Relaxed point defects in HfTa2C2 (Immm)

Each is one defect in a periodic cell, named by the atoms that it adds and removes. Nearby atoms may have rearranged, and its site needn't be the most stable one. Unless it was free, the lattice is the bulk crystal's, which may come from another functional.

O in place of one C atom (C29Hf15OTa30), relaxed in r2SCAN:
75
Lattice="0 0 -9.8255 -8.0288 -6.505 4.9127 -8.0288 6.505 -4.9127" pbc="T T T"
Ta -9.626 4.337 -12.942
Ta -6.423 4.298 -12.928
C -8.026 4.337 -11.466
Hf -9.634 0 -9.824
Hf -3.212 0 -9.824
Hf -9.625 4.347 -9.829
Hf -6.423 4.342 -9.82
O -14.452 0 -8.219
C -11.251 0 -8.2
C -8.029 0 -8.184
C -4.817 0 -8.184
C -1.595 0 -8.2
C -8.028 4.335 -8.179
Ta -11.249 -2.168 -8.03
Ta -8.029 -2.168 -8.025
Ta -4.817 -2.168 -8.025
Ta -11.249 2.168 -8.03
Ta -8.029 2.168 -8.025
Ta -4.817 2.168 -8.025
Ta -12.834 0 -6.668
Ta -9.654 0 -6.72
Ta -6.423 0 -6.717
Ta -3.192 0 -6.72
Ta -0.013 0 -6.668
Ta -9.636 4.335 -6.714
Ta -6.423 4.339 -6.701
C -12.849 -2.168 -6.554
C -9.639 -2.169 -6.558
C -6.423 -2.168 -6.552
C -3.208 -2.169 -6.558
C -12.849 2.168 -6.554
C -9.639 2.169 -6.558
C -6.423 2.168 -6.552
C -3.208 2.169 -6.558
Hf -11.249 -2.158 -4.916
Hf -8.036 -2.15 -4.918
Hf -4.81 -2.15 -4.918
Hf -8.036 2.15 -4.918
Hf -4.81 2.15 -4.918
Hf -11.249 2.158 -4.916
C -12.847 -2.17 -3.266
C -9.638 -2.167 -3.274
C -6.423 -2.176 -3.27
C -3.208 -2.167 -3.274
C -12.847 2.17 -3.266
C -9.638 2.167 -3.274
C -6.423 2.176 -3.27
C -3.208 2.167 -3.274
Ta -9.626 -4.337 -3.117
Ta -6.423 -4.298 -3.103
Ta -16.049 0 -3.12
Ta -12.855 0 -3.12
Ta -9.641 0 -3.105
Ta -6.423 0 -3.109
Ta -3.205 0 -3.105
Ta -11.239 -2.17 -1.801
Ta -8.029 -2.171 -1.8
Ta -4.817 -2.171 -1.8
Ta -11.239 2.17 -1.801
Ta -8.029 2.171 -1.8
Ta -4.817 2.171 -1.8
C -8.026 -4.337 -1.641
C -14.452 0 -1.616
C -11.238 0 -1.638
C -8.03 0 -1.64
C -4.816 0 -1.64
C -1.608 0 -1.638
Hf -9.625 -4.347 -0.003
Hf -6.423 -4.342 0.005
Hf -12.815 0 -0.027
Hf -6.423 0 -0.001
Hf -0.031 0 -0.027
C -8.028 -4.335 1.647
Ta -9.636 -4.335 3.112
Ta -6.423 -4.339 3.125

F in place of one C atom (C29FHf15Ta30), relaxed in r2SCAN:
75
Lattice="0 0 -9.8255 -8.0288 -6.505 4.9127 -8.0288 6.505 -4.9127" pbc="T T T"
Ta -6.42 4.239 -12.926
Ta -9.614 4.341 -12.942
C -8.02 4.345 -11.468
Hf -9.626 0.002 -9.817
Hf -6.42 0.002 -9.821
Hf -3.214 0.002 -9.818
Hf -9.625 4.308 -9.827
Hf -6.42 4.317 -9.823
F -14.447 0.002 -8.358
C -11.264 0.002 -8.192
C -8.026 0.002 -8.177
C -4.814 0.002 -8.177
C -1.576 0.002 -8.192
C -8.025 4.333 -8.173
Ta -11.254 -2.164 -8.029
Ta -8.023 -2.163 -8.024
Ta -4.816 -2.163 -8.024
Ta -11.254 2.168 -8.029
Ta -8.023 2.167 -8.023
Ta -4.816 2.167 -8.024
Ta -9.656 0.002 -6.707
Ta -6.42 0.002 -6.709
Ta -3.184 0.002 -6.707
Ta -9.638 4.334 -6.717
Ta -6.42 4.342 -6.701
C -12.848 -2.16 -6.555
C -9.634 -2.169 -6.558
C -3.206 -2.169 -6.558
C -12.848 2.164 -6.555
C -9.634 2.173 -6.558
C -3.206 2.173 -6.558
C -6.42 -2.165 -6.55
Ta -12.717 0.002 -6.535
Ta -0.122 0.002 -6.536
C -6.42 2.169 -6.55
Hf -11.243 -2.198 -4.914
Hf -8.038 -2.135 -4.919
Hf -4.802 -2.135 -4.919
Hf -8.038 2.139 -4.919
Hf -4.802 2.139 -4.919
Hf -11.244 2.201 -4.914
C -12.843 -2.172 -3.261
C -9.631 -2.165 -3.274
C -6.42 -2.166 -3.264
C -3.208 -2.165 -3.274
C -12.843 2.176 -3.261
C -9.631 2.168 -3.274
C -6.42 2.17 -3.264
C -3.208 2.169 -3.274
Ta -9.614 -4.337 -3.116
Ta -6.42 -4.236 -3.101
Ta -16.046 0.002 -3.141
Ta -12.851 0.002 -3.141
Ta -9.631 0.002 -3.109
Ta -6.42 0.002 -3.102
Ta -3.208 0.002 -3.109
Ta -11.23 -2.171 -1.804
Ta -8.029 -2.162 -1.791
Ta -4.81 -2.162 -1.791
Ta -11.23 2.174 -1.805
Ta -8.029 2.165 -1.791
Ta -4.811 2.165 -1.791
C -11.214 0.002 -1.655
C -1.625 0.002 -1.655
C -8.02 -4.341 -1.642
C -14.449 0.002 -1.615
C -8.031 0.002 -1.634
C -4.808 0.002 -1.634
Hf -12.757 0.002 -0.084
Hf -0.081 0.002 -0.084
Hf -9.625 -4.304 -0.001
Hf -6.42 -4.313 0.003
C -8.025 -4.329 1.652
Ta -9.638 -4.331 3.108
Ta -6.42 -4.338 3.124

B in place of one C atom (BC29Hf15Ta30), relaxed in r2SCAN:
75
Lattice="0 0 -9.8255 -8.0288 -6.505 4.9127 -8.0288 6.505 -4.9127" pbc="T T T"
Ta -9.632 4.338 -12.931
Ta -6.42 4.312 -12.932
C -8.029 4.335 -11.465
Hf -9.628 0.002 -9.824
Hf -6.42 0.002 -9.822
Hf -3.211 0.002 -9.824
Hf -9.635 4.329 -9.824
Hf -6.42 4.328 -9.828
B -14.448 0.002 -8.182
C -11.23 0.002 -8.179
C -8.025 0.002 -8.182
C -4.815 0.002 -8.182
C -1.61 0.002 -8.179
C -8.025 4.338 -8.185
Ta -11.236 -2.167 -8.018
Ta -8.024 -2.166 -8.02
Ta -4.815 -2.166 -8.02
Ta -11.236 2.171 -8.018
Ta -8.024 2.17 -8.02
Ta -4.815 2.17 -8.02
Ta -12.816 0.002 -6.701
Ta -9.623 0.002 -6.711
Ta -6.42 0.002 -6.713
Ta -3.216 0.002 -6.711
Ta -0.024 0.002 -6.701
Ta -9.631 4.338 -6.718
Ta -6.42 4.338 -6.717
C -12.84 -2.17 -6.553
C -9.63 -2.167 -6.552
C -6.42 -2.166 -6.552
C -3.21 -2.167 -6.552
C -12.84 2.174 -6.553
C -9.63 2.171 -6.553
C -6.42 2.17 -6.552
C -3.21 2.171 -6.552
Hf -11.233 -2.177 -4.911
Hf -8.025 -2.165 -4.91
Hf -4.814 -2.164 -4.91
Hf -11.233 2.181 -4.911
Hf -8.025 2.169 -4.91
Hf -4.814 2.168 -4.91
C -12.844 -2.167 -3.272
C -9.631 -2.166 -3.27
C -6.42 -2.155 -3.268
C -3.209 -2.166 -3.27
C -12.844 2.171 -3.272
C -9.631 2.17 -3.27
C -6.42 2.159 -3.268
C -3.209 2.17 -3.27
Ta -9.632 -4.334 -3.105
Ta -6.42 -4.308 -3.106
Ta -12.841 0.002 -3.112
Ta -9.63 0.002 -3.112
Ta -6.42 0.002 -3.103
Ta -3.209 0.002 -3.111
Ta -11.237 -2.167 -1.805
Ta -8.03 -2.161 -1.801
Ta -4.81 -2.161 -1.801
Ta -11.237 2.171 -1.805
Ta -8.03 2.165 -1.801
Ta -4.81 2.165 -1.801
C -14.448 0.002 -1.653
C -8.029 -4.331 -1.64
C -11.233 0.002 -1.646
C -8.026 0.002 -1.639
C -4.813 0.002 -1.639
C -1.606 0.002 -1.646
Hf -9.635 -4.325 0.002
Hf -6.42 -4.325 -0.002
Hf -12.825 0.002 -0.014
Hf -0.014 0.002 -0.014
C -8.024 -4.335 1.641
Ta -8.027 -6.503 1.8
Ta -9.631 -4.334 3.108
Ta -6.42 -4.335 3.108

Cl in place of one C atom (C29ClHf15Ta30), relaxed in r2SCAN:
75
Lattice="0 0 -9.8255 -8.0288 -6.505 4.9127 -8.0288 6.505 -4.9127" pbc="T T T"
Ta -6.42 4.188 -12.9
Ta -9.629 4.337 -12.935
C -8.037 4.325 -11.451
Hf -9.617 0.001 -9.819
Hf -6.42 0.002 -9.816
Hf -3.223 0.002 -9.819
Hf -9.632 4.307 -9.821
Hf -6.42 4.31 -9.814
Cl -14.448 0.002 -8.226
C -11.237 0.002 -8.195
C -8.023 0.002 -8.177
C -4.817 0.002 -8.177
C -1.603 0.002 -8.195
C -8.027 4.333 -8.182
Ta -11.24 -2.168 -8.022
Ta -8.022 -2.162 -8.024
Ta -4.817 -2.162 -8.024
Ta -11.239 2.172 -8.022
Ta -8.023 2.166 -8.024
Ta -4.817 2.166 -8.024
Ta -9.643 0.002 -6.706
Ta -6.42 0.002 -6.708
Ta -3.197 0.002 -6.706
Ta -9.637 4.334 -6.724
Ta -6.42 4.341 -6.712
C -9.631 -2.17 -6.554
C -3.208 -2.17 -6.554
Ta -12.733 0.002 -6.572
Ta -0.107 0.002 -6.573
C -9.631 2.173 -6.554
C -3.208 2.173 -6.554
C -12.832 -2.18 -6.538
C -6.42 -2.166 -6.549
C -12.832 2.184 -6.538
C -6.42 2.17 -6.549
Hf -11.236 -2.199 -4.909
Hf -8.033 -2.14 -4.917
Hf -4.807 -2.14 -4.917
Hf -8.033 2.144 -4.917
Hf -4.807 2.144 -4.917
Hf -11.236 2.203 -4.909
C -12.841 -2.172 -3.269
C -9.629 -2.164 -3.277
C -3.211 -2.164 -3.277
C -6.42 -2.125 -3.268
C -6.42 2.129 -3.268
C -12.841 2.176 -3.269
C -9.629 2.167 -3.277
C -3.21 2.167 -3.277
Ta -16.047 0.002 -3.153
Ta -12.85 0.002 -3.153
Ta -9.629 -4.333 -3.11
Ta -6.42 -4.184 -3.074
Ta -9.628 0.002 -3.126
Ta -6.42 0.002 -3.097
Ta -3.212 0.002 -3.125
Ta -11.232 -2.171 -1.811
Ta -8.038 -2.152 -1.787
Ta -4.801 -2.152 -1.787
Ta -11.232 2.174 -1.811
Ta -8.039 2.156 -1.787
Ta -4.801 2.156 -1.787
C -11.202 0.002 -1.677
C -1.637 0.002 -1.677
C -8.037 -4.321 -1.625
C -14.448 0.002 -1.637
C -8.028 0.002 -1.635
C -4.812 0.002 -1.635
Hf -12.72 0.002 -0.115
Hf -0.119 0.002 -0.115
Hf -9.632 -4.303 0.004
Hf -6.42 -4.306 0.011
C -8.027 -4.329 1.643
Ta -9.637 -4.331 3.101
Ta -6.42 -4.337 3.113

S in place of one C atom (C29Hf15STa30), relaxed in r2SCAN:
75
Lattice="0 0 -9.8255 -8.0288 -6.505 4.9127 -8.0288 6.505 -4.9127" pbc="T T T"
Ta -6.42 4.211 -12.896
Ta -9.635 4.336 -12.933
C -8.039 4.324 -11.448
Hf -9.617 0.002 -9.821
Hf -6.42 0.001 -9.817
Hf -3.223 0.002 -9.821
Hf -9.636 4.312 -9.821
Hf -6.419 4.317 -9.815
S -14.448 0.003 -8.222
C -11.223 0.002 -8.188
C -8.022 0.002 -8.179
C -4.818 0.002 -8.179
C -1.617 0.002 -8.188
C -8.027 4.335 -8.186
Ta -11.233 -2.17 -8.02
Ta -8.022 -2.163 -8.023
Ta -4.817 -2.163 -8.023
Ta -11.233 2.173 -8.02
Ta -8.022 2.167 -8.023
Ta -4.817 2.167 -8.023
Ta -9.629 0.002 -6.705
Ta -6.42 0.002 -6.707
Ta -3.21 0.002 -6.705
Ta -9.634 4.336 -6.724
Ta -6.42 4.34 -6.72
C -9.627 -2.169 -6.552
C -3.212 -2.169 -6.552
Ta -12.747 0.002 -6.612
Ta -0.092 0.002 -6.612
C -9.628 2.173 -6.552
C -3.212 2.173 -6.553
C -12.829 -2.181 -6.536
C -6.42 -2.166 -6.549
C -12.828 2.185 -6.536
C -6.42 2.17 -6.549
Hf -11.232 -2.194 -4.908
Hf -8.029 -2.151 -4.914
Hf -4.811 -2.152 -4.915
Hf -11.232 2.198 -4.907
Hf -8.029 2.156 -4.914
Hf -4.811 2.157 -4.915
C -12.841 -2.17 -3.273
C -9.628 -2.164 -3.275
C -3.212 -2.164 -3.275
C -6.42 -2.126 -3.266
C -6.42 2.131 -3.266
C -12.841 2.174 -3.273
C -9.628 2.168 -3.275
C -3.212 2.168 -3.275
Ta -9.635 -4.332 -3.107
Ta -6.42 -4.206 -3.07
Ta -16.051 0.002 -3.147
Ta -12.846 0.002 -3.147
Ta -9.625 0.002 -3.125
Ta -6.42 0.002 -3.099
Ta -3.214 0.002 -3.125
Ta -11.234 -2.169 -1.811
Ta -8.039 -2.153 -1.788
Ta -4.801 -2.153 -1.789
Ta -11.234 2.173 -1.811
Ta -8.039 2.156 -1.788
Ta -4.801 2.156 -1.789
C -14.448 0.002 -1.652
C -11.207 0.002 -1.676
C -1.632 0.002 -1.676
C -8.04 -4.32 -1.623
C -8.027 0.002 -1.636
C -4.813 0.002 -1.636
Hf -12.736 0.001 -0.094
Hf -0.103 0.001 -0.095
Hf -9.636 -4.308 0.005
Hf -6.419 -4.314 0.011
C -8.027 -4.331 1.64
Ta -9.634 -4.332 3.102
Ta -6.42 -4.337 3.106

H in place of one C atom (C29HHf15Ta30), relaxed in r2SCAN:
75
Lattice="0 0 -9.8255 -8.0288 -6.505 4.9127 -8.0288 6.505 -4.9127" pbc="T T T"
Ta -6.423 4.35 -12.98
Ta -9.62 4.342 -12.947
C -8.025 4.34 -11.476
Hf -9.627 0 -9.824
Hf -3.22 0 -9.824
Hf -9.629 4.342 -9.833
Hf -6.423 4.329 -9.835
C -11.225 0 -8.189
C -8.025 0 -8.187
C -4.821 0 -8.187
C -1.621 0 -8.189
C -8.023 4.336 -8.178
Ta -11.255 -2.164 -8.034
Ta -8.025 -2.171 -8.022
Ta -4.821 -2.171 -8.022
H -14.452 0 -8.014
Ta -11.255 2.164 -8.034
Ta -8.025 2.171 -8.022
Ta -4.821 2.171 -8.022
Ta -12.807 0 -6.68
Ta -9.634 0 -6.714
Ta -6.423 0 -6.711
Ta -3.212 0 -6.714
Ta -0.039 0 -6.68
Ta -9.635 4.334 -6.712
Ta -6.423 4.344 -6.682
C -12.85 -2.165 -6.564
C -9.638 -2.169 -6.562
C -6.423 -2.169 -6.559
C -3.208 -2.169 -6.562
C -12.85 2.165 -6.564
C -9.638 2.169 -6.562
C -6.423 2.169 -6.559
C -3.208 2.169 -6.562
Hf -11.246 -2.163 -4.92
Hf -8.039 -2.144 -4.918
Hf -4.808 -2.144 -4.918
Hf -8.039 2.144 -4.918
Hf -4.808 2.144 -4.918
Hf -11.246 2.163 -4.92
C -12.852 -2.17 -3.265
C -9.639 -2.169 -3.274
C -6.423 -2.192 -3.266
C -3.207 -2.169 -3.274
C -12.852 2.17 -3.265
C -9.639 2.169 -3.274
C -6.423 2.192 -3.266
C -3.207 2.169 -3.274
Ta -6.423 -4.35 -3.155
Ta -9.62 -4.342 -3.121
Ta -16.054 0 -3.111
Ta -12.85 0 -3.111
Ta -9.636 0 -3.104
Ta -6.423 0 -3.116
Ta -3.21 0 -3.104
Ta -11.24 -2.172 -1.799
Ta -8.024 -2.178 -1.811
Ta -4.822 -2.178 -1.811
Ta -11.24 2.172 -1.799
Ta -8.024 2.178 -1.811
Ta -4.822 2.178 -1.811
C -8.025 -4.34 -1.651
C -14.452 0 -1.647
C -11.234 0 -1.635
C -8.029 0 -1.642
C -4.817 0 -1.642
C -1.612 0 -1.635
Hf -9.629 -4.342 -0.007
Hf -6.423 -4.329 -0.009
Hf -12.813 0 -0.019
Hf -6.423 0 -0.006
Hf -0.034 0 -0.019
C -8.023 -4.336 1.648
Ta -9.635 -4.334 3.114
Ta -6.423 -4.344 3.144

Se in place of one C atom (C29Hf15SeTa30), relaxed in r2SCAN:
75
Lattice="0 0 -9.8255 -8.0288 -6.505 4.9127 -8.0288 6.505 -4.9127" pbc="T T T"
Ta -6.423 4.149 -12.873
Ta -9.638 4.336 -12.929
C -8.048 4.318 -11.443
Hf -9.612 0 -9.821
Hf -6.423 0 -9.814
Hf -3.234 0 -9.821
Hf -9.645 4.284 -9.82
Hf -6.423 4.3 -9.814
Se -14.452 0 -8.243
C -11.224 0 -8.186
C -8.023 0 -8.175
C -4.823 0 -8.175
C -1.622 0 -8.186
C -8.032 4.33 -8.188
Ta -11.237 -2.169 -8.017
Ta -8.024 -2.163 -8.024
Ta -4.822 -2.163 -8.024
Ta -11.237 2.169 -8.017
Ta -8.024 2.163 -8.024
Ta -4.822 2.163 -8.024
Ta -9.629 0 -6.698
Ta -6.423 0 -6.703
Ta -3.217 0 -6.698
Ta -9.642 4.334 -6.733
Ta -6.423 4.343 -6.729
C -9.629 -2.173 -6.553
C -3.217 -2.173 -6.553
C -9.629 2.173 -6.553
C -3.217 2.173 -6.553
C -12.827 -2.187 -6.53
C -6.423 -2.169 -6.548
Ta -12.699 0 -6.549
Ta -0.147 0 -6.549
C -12.827 2.187 -6.53
C -6.423 2.169 -6.548
Hf -11.23 -2.221 -4.907
Hf -8.032 -2.159 -4.917
Hf -4.814 -2.159 -4.917
Hf -11.23 2.221 -4.907
Hf -8.032 2.159 -4.917
Hf -4.814 2.159 -4.917
C -12.842 -2.175 -3.275
C -9.627 -2.167 -3.279
C -3.219 -2.167 -3.279
C -6.423 -2.105 -3.269
C -6.423 2.105 -3.269
C -12.842 2.175 -3.275
C -9.627 2.167 -3.279
C -3.219 2.167 -3.279
Ta -16.056 0 -3.168
Ta -12.848 0 -3.168
Ta -9.638 -4.336 -3.104
Ta -9.624 0 -3.143
Ta -6.423 0 -3.096
Ta -3.222 0 -3.143
Ta -6.423 -4.149 -3.048
Ta -11.233 -2.171 -1.82
Ta -8.047 -2.145 -1.784
Ta -4.799 -2.145 -1.784
Ta -8.047 2.145 -1.784
Ta -4.799 2.145 -1.784
Ta -11.233 2.171 -1.82
C -14.452 0 -1.659
C -11.188 0 -1.702
C -1.658 0 -1.702
C -8.048 -4.318 -1.618
C -8.031 0 -1.637
C -4.816 0 -1.637
Hf -12.689 0 -0.141
Hf -0.157 0 -0.141
Hf -9.645 -4.284 0.006
Hf -6.423 -4.3 0.012
C -8.032 -4.33 1.638
Ta -9.642 -4.334 3.093
Ta -6.423 -4.343 3.096

Si in place of one C atom (C29Hf15SiTa30), relaxed in r2SCAN:
75
Lattice="0 0 -9.8255 -8.0288 -6.505 4.9127 -8.0288 6.505 -4.9127" pbc="T T T"
Ta -6.42 4.193 -12.888
Ta -9.637 4.336 -12.929
C -8.044 4.322 -11.447
Hf -9.61 0.002 -9.821
Hf -6.42 0.002 -9.814
Hf -3.229 0.002 -9.82
Hf -9.643 4.3 -9.82
Hf -6.419 4.316 -9.82
Si -14.448 0.003 -8.241
C -11.208 0.002 -8.176
C -8.02 0.002 -8.179
C -4.82 0.002 -8.178
C -1.632 0.002 -8.177
C -8.026 4.335 -8.187
Ta -11.231 -2.169 -8.016
Ta -8.019 -2.164 -8.021
Ta -4.82 -2.164 -8.022
Ta -11.231 2.173 -8.016
Ta -8.02 2.167 -8.022
Ta -4.82 2.168 -8.022
Ta -9.609 0.001 -6.699
Ta -6.419 0.002 -6.703
Ta -3.231 0.001 -6.699
Ta -9.635 4.335 -6.728
Ta -6.42 4.34 -6.723
C -9.624 -2.169 -6.552
C -3.215 -2.169 -6.552
Ta -12.717 0.002 -6.617
Ta -0.123 0.002 -6.617
C -9.624 2.173 -6.552
C -3.215 2.173 -6.553
C -12.824 -2.183 -6.535
C -6.42 -2.166 -6.548
C -12.824 2.187 -6.535
C -6.42 2.169 -6.548
Hf -11.225 -2.205 -4.906
Hf -8.026 -2.154 -4.911
Hf -4.814 -2.155 -4.911
Hf -11.225 2.209 -4.907
Hf -8.026 2.159 -4.911
Hf -4.814 2.16 -4.911
C -12.842 -2.17 -3.274
C -9.625 -2.164 -3.274
C -3.215 -2.165 -3.274
C -6.42 -2.114 -3.264
C -6.42 2.118 -3.263
C -12.843 2.174 -3.274
C -9.625 2.168 -3.274
C -3.215 2.169 -3.274
Ta -9.637 -4.332 -3.104
Ta -6.42 -4.189 -3.062
Ta -12.838 0.002 -3.143
Ta -9.621 0.002 -3.13
Ta -6.42 0.002 -3.094
Ta -3.219 0.002 -3.13
Ta -0.001 0.002 -3.143
Ta -11.233 -2.17 -1.815
Ta -8.044 -2.147 -1.786
Ta -4.796 -2.147 -1.786
Ta -11.233 2.174 -1.815
Ta -8.044 2.15 -1.786
Ta -4.796 2.151 -1.786
C -14.448 0.002 -1.681
C -11.201 0.002 -1.685
C -1.638 0.002 -1.685
C -8.044 -4.318 -1.621
C -8.027 0.002 -1.634
C -4.812 0.002 -1.634
Hf -12.715 0.001 -0.102
Hf -0.124 0.001 -0.103
Hf -9.643 -4.297 0.006
Hf -6.419 -4.312 0.006
C -8.026 -4.331 1.639
Ta -9.635 -4.331 3.097
Ta -6.42 -4.336 3.103

N in place of one C atom (C29Hf15NTa30), relaxed in r2SCAN:
75
Lattice="0 0 -9.8255 -8.0288 -6.505 4.9127 -8.0288 6.505 -4.9127" pbc="T T T"
Ta -9.631 4.337 -12.939
Ta -6.423 4.336 -12.932
C -8.027 4.338 -11.466
Hf -9.63 4.346 -9.827
Hf -6.423 4.345 -9.823
N -14.452 0 -8.196
C -11.245 0 -8.192
C -8.029 0 -8.185
C -4.817 0 -8.185
C -1.601 0 -8.192
C -8.029 4.337 -8.182
Ta -11.244 -2.168 -8.026
Ta -8.029 -2.169 -8.023
Ta -4.817 -2.169 -8.023
Ta -11.244 2.168 -8.026
Ta -8.029 2.169 -8.023
Ta -4.817 2.169 -8.023
Ta -16.047 0 -6.713
Ta -12.857 0 -6.713
Ta -9.643 0 -6.719
Ta -6.423 0 -6.717
Ta -3.203 0 -6.719
Ta -9.635 4.336 -6.714
Ta -6.423 4.338 -6.71
C -12.848 -2.167 -6.553
C -9.636 -2.169 -6.555
C -6.423 -2.169 -6.553
C -3.21 -2.169 -6.555
C -12.848 2.167 -6.553
C -9.636 2.169 -6.555
C -6.423 2.169 -6.553
C -3.21 2.169 -6.555
Hf -11.245 -2.159 -4.914
Hf -8.031 -2.163 -4.915
Hf -4.815 -2.163 -4.915
Hf -11.245 2.159 -4.914
Hf -8.031 2.163 -4.915
Hf -4.815 2.163 -4.915
C -12.846 -2.168 -3.269
C -9.636 -2.168 -3.273
C -6.423 -2.177 -3.272
C -3.21 -2.168 -3.273
C -12.846 2.168 -3.269
C -9.636 2.168 -3.273
C -6.423 2.177 -3.272
C -3.21 2.168 -3.273
Ta -9.631 -4.337 -3.113
Ta -6.423 -4.336 -3.107
Ta -16.054 0 -3.11
Ta -12.85 0 -3.11
Ta -9.638 0 -3.106
Ta -6.423 0 -3.111
Ta -3.208 0 -3.106
Ta -11.24 -2.169 -1.801
Ta -8.027 -2.172 -1.803
Ta -4.819 -2.172 -1.803
Ta -11.24 2.169 -1.801
Ta -8.027 2.172 -1.803
Ta -4.819 2.172 -1.803
C -8.027 -4.338 -1.64
C -14.452 0 -1.627
C -11.242 0 -1.636
C -8.029 0 -1.641
C -4.817 0 -1.641
C -1.604 0 -1.636
Hf -9.63 -4.346 -0.001
Hf -6.423 -4.345 0.003
Hf -12.844 0 -0.001
Hf -9.636 0 0
Hf -6.423 0 -0.001
Hf -3.21 0 0
Hf -0.002 0 -0.001
C -8.029 -4.337 1.643
Ta -9.635 -4.336 3.111
Ta -6.423 -4.338 3.116
